Crystal record: Ba6MgZnO8 (R32)

This crystal was built from Ba3ZnO4 (R-3c; itself a constructed crystal) by replacing 50% of the Zn by Mg in an ordered pattern.

Method
We optimised the atoms and lattice with plane-wave r2SCAN in our DFT code, keeping the symmetry. We then ran G0W0@r2SCAN (VASP) on the result. For comparison we relaxed it with PBEsol (our DFT code).

Computing times, on virtual CPUs of a shared AMD EPYC server
Method | k-points | One run
r2SCAN (our DFT code) | 4×4×4 | 74 s on 1 CPU
PBEsol (our DFT code) | 4×4×4 | 49 s on 1 CPU
r2SCAN+D4 (our DFT code) | 4×4×4 | 27 s on 1 CPU
HSE12s (VASP) | 2×2×2 | not given
HSE06 (VASP) | 2×2×2 | not given
G0W0@r2SCAN (VASP) | 2×2×2 | not given
evGW@r2SCAN (VASP) | 2×2×2 | not given
G0W0+BSE (VASP) | 4×4×4 | not given
One run is the wall time to compute the 16-atom cell from scratch, at fixed geometry with those k-points, plus any analysis of its bands, orbitals and charges, which differs between methods. The time of a method with +BSE in its name includes its semilocal bands and screening, but not the run whose gap it borrows.

The G0W0@r2SCAN gap is rough, as its basis and k-mesh aren't fully converged. A static permittivity above about 25 can be sensitive to the pseudopotential for Ba. Programs then differ by 10 to 40%, and two that agree can share an error.

Properties
Method | Band gap (eV) | Formation energy (eV/atom) | Volume per atom (Å³) | Mean static permittivity
r2SCAN | 2.54 | −2.592 | 18.76 | 25.7
G0W0@r2SCAN | 3.51 | n/a | n/a | n/a
PBEsol | 2.05 | −2.432 | 18.20 | 30.7

In r2SCAN the gap is direct; the valence edge is mainly O p; the conduction edge is mainly Ba s and Ba d. evGW@r2SCAN tends to overestimate gaps. The self-consistent evGW@r2SCAN in the program VASP gives a band gap of 3.75 eV. Excitons were added by the Bethe-Salpeter equation (G0W0+BSE, in VASP), on r2SCAN bands moved rigidly to the gap of G0W0@r2SCAN. The equation's k-mesh and limited bands can put its refractive index 5% off, or 10% near the absorption edge. Too narrow a borrowed gap puts the excitons too low by as much, and an index too high. In G0W0+BSE, the mean refractive index at 589 nm is 2.05.

Stability
At 0 K, r2SCAN finds no imaginary vibration at the zone centre.

Structure
The crystal is trigonal (R32). Its primitive cell in POSCAR format:
Ba6MgZnO8
1.0
3.9739 2.2943 5.4863
-3.9739 2.2943 5.4863
0 -4.5886 5.4863
O Mg Zn Ba
8 1 1 6
Direct
0.002 0.002 0.002
0.498 0.498 0.498
0.0131 0.4869 0.25
0.9866 0.5134 0.75
0.25 0.0131 0.4869
0.75 0.9866 0.5134
0.4869 0.25 0.0131
0.5134 0.75 0.9866
0.25 0.25 0.25
0.75 0.75 0.75
0.6662 0.8338 0.25
0.3395 0.1605 0.75
0.25 0.6662 0.8338
0.75 0.3395 0.1605
0.8338 0.25 0.6662
0.1605 0.75 0.3395